Relaxed structures from a DFT study of these cases:
- a parallel bilayer of InSe in AbbA BccB stacking; at +1% biaxial strain, sites lettered from the bottom, anions in capitals
- a parallel bilayer of InSe midway between AbbA BccB and AbbA CaaC stacking; at +1% biaxial strain, sites lettered from the bottom, anions in capitals
- a parallel bilayer of InSe in AbbA AbbA stacking; at +1% biaxial strain, sites lettered from the bottom, anions in capitals
- a parallel bilayer of InSe sliding from AbbA BccB to AbbA CaaC stacking; at +1% biaxial strain, sites lettered from the bottom, anions in capitals
- a parallel bilayer of InSe with its upper layer shifted 1/6 of the cell's long diagonal from AbbA AbbA stacking; at +1% biaxial strain, sites lettered from the bottom, anions in capitals
- a parallel bilayer of InSe with its upper layer shifted 5/12 of the cell's long diagonal from AbbA AbbA stacking; at +1% biaxial strain, sites lettered from the bottom, anions in capitals

They can include metastable forms, forms that only their symmetry keeps from distorting, and reference structures, such as a clean host or a free molecule. Many lattices were held, and may come from another functional.

A free-standing sheet (2 In and 2 Se atoms), relaxed in r2SCAN+rVV10:
4
Lattice="3.5032 -2.0226 0 3.5032 2.0226 0 0 0 20" pbc="T T F"
Se 0 0 7.347
In 2.335 0 8.605
In 2.335 0 11.395
Se 0 0 12.653

A free-standing sheet (4 In and 4 Se atoms), relaxed in r2SCAN+rVV10:
8
Lattice="3.5032 -2.0226 0 3.5032 2.0226 0 0 0 28" pbc="T T F"
Se 0 0 6.746
In 2.335 0 8.005
In 2.335 0 10.795
Se 0 0 12.054
Se 0 0 15.946
In 2.335 0 17.205
In 2.335 0 19.995
Se 0 0 21.254

A free-standing sheet (4 In and 4 Se atoms), relaxed in r2SCAN+rVV10 with the layers' lateral shift held:
8
Lattice="3.5032 -2.0226 0 3.5032 2.0226 0 0 0 28" pbc="T T F"
Se 0.023 0 6.912
In 2.358 0 8.17
In 2.315 0 10.961
Se 6.981 0 12.22
Se 1.191 0 15.78
In 3.521 0 17.039
In 3.483 0 19.83
Se 1.147 0 21.088

A free-standing sheet (4 In and 4 Se atoms), relaxed in r2SCAN+rVV10:
8
Lattice="3.5032 -2.0226 0 3.5032 2.0226 0 0 0 28" pbc="T T F"
Se 0 0 7.144
In 2.335 0 8.401
In 2.335 0 11.191
Se 0 0 12.448
Se 2.335 0 15.552
In 4.671 0 16.809
In 4.671 0 19.599
Se 2.335 0 20.856

A free-standing sheet (4 In and 4 Se atoms), relaxed in r2SCAN+rVV10 with the layers' lateral shift held:
8
Lattice="3.5032 -2.0226 0 3.5032 2.0226 0 0 0 28" pbc="T T F"
Se 6.993 0 7.105
In 2.322 0 8.362
In 2.349 0 11.152
Se 0.014 0 12.41
Se 2.909 0 15.59
In 5.25 0 16.847
In 5.263 0 19.638
Se 2.927 0 20.895

A free-standing sheet (4 In and 4 Se atoms), relaxed in r2SCAN+rVV10 with the layers' lateral shift held:
8
Lattice="3.5032 -2.0226 0 3.5032 2.0226 0 0 0 28" pbc="T T F"
Se 7.003 0 7.07
In 2.331 0 8.328
In 2.341 0 11.118
Se 0.002 0 12.376
Se 3.505 0 15.624
In 5.844 0 16.882
In 5.835 0 19.672
Se 3.5 0 20.93

A free-standing sheet (2 In and 2 Se atoms), relaxed in r2SCAN+rVV10:
4
Lattice="3.4787 -2.0226 0 3.4787 2.0226 0 0 0 20" pbc="T T F"
Se 6.954 0 7.339
In 2.322 0 8.605
In 2.322 0 11.395
Se 6.954 0 12.661

A free-standing sheet (2 In and 2 Se atoms), relaxed in r2SCAN+rVV10:
4
Lattice="3.5277 -2.0226 0 3.5277 2.0226 0 0 0 20" pbc="T T F"
Se 0.003 0 7.354
In 2.349 0 8.605
In 2.349 0 11.395
Se 0.003 0 12.646

A free-standing sheet (2 In and 2 Se atoms), relaxed in rev-vdW-DF2:
4
Lattice="3.5291 -2.0375 0 3.5291 2.0375 0 0 0 20" pbc="T T F"
Se 0 0 7.32
In 2.353 0 8.597
In 2.353 0 11.403
Se 0 0 12.68

A free-standing sheet (4 In and 4 Se atoms), relaxed in rev-vdW-DF2:
8
Lattice="3.5291 -2.0375 0 3.5291 2.0375 0 0 0 28" pbc="T T F"
Se 0 0 6.751
In 2.353 0 8.028
In 2.353 0 10.834
Se 0 0 12.115
Se 0 0 15.885
In 2.353 0 17.166
In 2.353 0 19.972
Se 0 0 21.249

A free-standing sheet (4 In and 4 Se atoms), relaxed in rev-vdW-DF2 with the layers' lateral shift held:
8
Lattice="3.5291 -2.0375 0 3.5291 2.0375 0 0 0 28" pbc="T T F"
Se 0.029 0 6.913
In 2.381 0 8.19
In 2.327 0 10.996
Se 7.027 0 12.277
Se 1.205 0 15.723
In 3.55 0 17.004
In 3.505 0 19.81
Se 1.152 0 21.087

A free-standing sheet (4 In and 4 Se atoms), relaxed in rev-vdW-DF2:
8
Lattice="3.5291 -2.0375 0 3.5291 2.0375 0 0 0 28" pbc="T T F"
Se 0 0 7.144
In 2.353 0 8.421
In 2.353 0 11.228
Se 0 0 12.508
Se 2.353 0 15.494
In 4.705 0 16.772
In 4.705 0 19.578
Se 2.353 0 20.855

A free-standing sheet (4 In and 4 Se atoms), relaxed in rev-vdW-DF2 with the layers' lateral shift held:
8
Lattice="3.5291 -2.0375 0 3.5291 2.0375 0 0 0 28" pbc="T T F"
Se 7.043 0 7.099
In 2.338 0 8.375
In 2.367 0 11.182
Se 0.015 0 12.462
Se 2.93 0 15.539
In 5.288 0 16.818
In 5.302 0 19.624
Se 2.949 0 20.901

A free-standing sheet (4 In and 4 Se atoms), relaxed in rev-vdW-DF2 with the layers' lateral shift held:
8
Lattice="3.5291 -2.0375 0 3.5291 2.0375 0 0 0 28" pbc="T T F"
Se 7.054 0 7.07
In 2.348 0 8.346
In 2.359 0 11.153
Se 0.003 0 12.433
Se 3.532 0 15.567
In 5.888 0 16.847
In 5.878 0 19.654
Se 3.525 0 20.93

A free-standing sheet (2 In and 2 Se atoms), relaxed in rev-vdW-DF2:
4
Lattice="3.5044 -2.0375 0 3.5044 2.0375 0 0 0 20" pbc="T T F"
Se 7.006 0 7.313
In 2.339 0 8.598
In 2.339 0 11.402
Se 7.006 0 12.687

A free-standing sheet (2 In and 2 Se atoms), relaxed in rev-vdW-DF2:
4
Lattice="3.5538 -2.0375 0 3.5538 2.0375 0 0 0 20" pbc="T T F"
Se 0.003 0 7.328
In 2.366 0 8.597
In 2.366 0 11.403
Se 0.003 0 12.672

A free-standing sheet (2 In and 2 Se atoms), relaxed in optB86b-vdW:
4
Lattice="3.5179 -2.0311 0 3.5179 2.0311 0 0 0 20" pbc="T T F"
Se 0 0 7.318
In 2.345 0 8.601
In 2.345 0 11.399
Se 0 0 12.682

A free-standing sheet (4 In and 4 Se atoms), relaxed in optB86b-vdW:
8
Lattice="3.5179 -2.0311 0 3.5179 2.0311 0 0 0 28" pbc="T T F"
Se 0 0 6.751
In 2.345 0 8.033
In 2.345 0 10.833
Se 0 0 12.119
Se 0 0 15.881
In 2.345 0 17.167
In 2.345 0 19.967
Se 0 0 21.249

A free-standing sheet (4 In and 4 Se atoms), relaxed in optB86b-vdW with the layers' lateral shift held:
8
Lattice="3.5179 -2.0311 0 3.5179 2.0311 0 0 0 28" pbc="T T F"
Se 0.031 0 6.913
In 2.377 0 8.196
In 2.317 0 10.996
Se 7.001 0 12.281
Se 1.204 0 15.719
In 3.541 0 17.004
In 3.491 0 19.804
Se 1.145 0 21.087

A free-standing sheet (4 In and 4 Se atoms), relaxed in optB86b-vdW:
8
Lattice="3.5179 -2.0311 0 3.5179 2.0311 0 0 0 28" pbc="T T F"
Se 0 0 7.141
In 2.345 0 8.423
In 2.345 0 11.224
Se 0 0 12.508
Se 2.345 0 15.493
In 4.691 0 16.776
In 4.691 0 19.576
Se 2.345 0 20.859

A free-standing sheet (4 In and 4 Se atoms), relaxed in optB86b-vdW with the layers' lateral shift held:
8
Lattice="3.5179 -2.0311 0 3.5179 2.0311 0 0 0 28" pbc="T T F"
Se 7.021 0 7.092
In 2.33 0 8.375
In 2.36 0 11.175
Se 0.016 0 12.461
Se 2.92 0 15.54
In 5.271 0 16.824
In 5.285 0 19.625
Se 2.94 0 20.907

A free-standing sheet (4 In and 4 Se atoms), relaxed in optB86b-vdW with the layers' lateral shift held:
8
Lattice="3.5179 -2.0311 0 3.5179 2.0311 0 0 0 28" pbc="T T F"
Se 7.031 0 7.067
In 2.341 0 8.349
In 2.352 0 11.149
Se 0.003 0 12.434
Se 3.521 0 15.566
In 5.87 0 16.851
In 5.859 0 19.651
Se 3.513 0 20.933

A free-standing sheet (2 In and 2 Se atoms), relaxed in optB86b-vdW:
4
Lattice="3.4933 -2.0311 0 3.4933 2.0311 0 0 0 20" pbc="T T F"
Se 6.984 0 7.31
In 2.332 0 8.601
In 2.332 0 11.399
Se 6.984 0 12.69

A free-standing sheet (2 In and 2 Se atoms), relaxed in optB86b-vdW:
4
Lattice="3.5426 -2.0311 0 3.5426 2.0311 0 0 0 20" pbc="T T F"
Se 0.003 0 7.325
In 2.359 0 8.6
In 2.359 0 11.4
Se 0.003 0 12.675

A free-standing sheet (2 In and 2 Se atoms), relaxed in LDA:
4
Lattice="3.4562 -1.9954 0 3.4562 1.9954 0 0 0 20" pbc="T T F"
Se 0 0 7.369
In 2.304 0 8.629
In 2.304 0 11.371
Se 0 0 12.631

A free-standing sheet (4 In and 4 Se atoms), relaxed in LDA:
8
Lattice="3.4562 -1.9954 0 3.4562 1.9954 0 0 0 28" pbc="T T F"
Se 0 0 6.873
In 2.304 0 8.132
In 2.304 0 10.876
Se 0 0 12.141
Se 0 0 15.859
In 2.304 0 17.124
In 2.304 0 19.868
Se 0 0 21.127

A free-standing sheet (4 In and 4 Se atoms), relaxed in LDA with the layers' lateral shift held:
8
Lattice="3.4562 -1.9954 0 3.4562 1.9954 0 0 0 28" pbc="T T F"
Se 0.021 0 7.044
In 2.325 0 8.304
In 2.285 0 11.048
Se 6.89 0 12.312
Se 1.172 0 15.688
In 3.47 0 16.952
In 3.439 0 19.696
Se 1.135 0 20.956

A free-standing sheet (4 In and 4 Se atoms), relaxed in LDA:
8
Lattice="3.4562 -1.9954 0 3.4562 1.9954 0 0 0 28" pbc="T T F"
Se 0 0 7.311
In 2.304 0 8.57
In 2.304 0 11.315
Se 0 0 12.579
Se 2.304 0 15.422
In 4.608 0 16.685
In 4.608 0 19.429
Se 2.304 0 20.689

A free-standing sheet (4 In and 4 Se atoms), relaxed in LDA with the layers' lateral shift held:
8
Lattice="3.4562 -1.9954 0 3.4562 1.9954 0 0 0 28" pbc="T T F"
Se 6.895 0 7.263
In 2.287 0 8.522
In 2.322 0 11.267
Se 0.017 0 12.531
Se 2.869 0 15.469
In 5.179 0 16.733
In 5.192 0 19.478
Se 2.888 0 20.737

A free-standing sheet (4 In and 4 Se atoms), relaxed in LDA with the layers' lateral shift held:
8
Lattice="3.4562 -1.9954 0 3.4562 1.9954 0 0 0 28" pbc="T T F"
Se 6.906 0 7.229
In 2.298 0 8.488
In 2.312 0 11.233
Se 0.004 0 12.497
Se 3.46 0 15.503
In 5.769 0 16.767
In 5.754 0 19.512
Se 3.45 0 20.771

A free-standing sheet (2 In and 2 Se atoms), relaxed in LDA:
4
Lattice="3.432 -1.9954 0 3.432 1.9954 0 0 0 20" pbc="T T F"
Se 6.861 0 7.361
In 2.291 0 8.629
In 2.291 0 11.371
Se 6.861 0 12.639

A free-standing sheet (2 In and 2 Se atoms), relaxed in LDA:
4
Lattice="3.4804 -1.9954 0 3.4804 1.9954 0 0 0 20" pbc="T T F"
Se 0.003 0 7.377
In 2.317 0 8.628
In 2.317 0 11.372
Se 0.003 0 12.623

A free-standing sheet (4 In and 4 Se atoms), relaxed in r2SCAN+rVV10 with the layers' lateral shift held:
8
Lattice="3.5032 -2.0226 0 3.5032 2.0226 0 0 0 28" pbc="T T F"
Se 3.501 1.997 7.006
In 2.333 -0.026 8.264
In 2.339 0.023 11.054
Se 3.505 -1.994 12.313
Se 3.505 0.477 15.687
In 5.843 0.483 16.946
In 5.836 0.532 19.736
Se 3.501 0.531 20.994
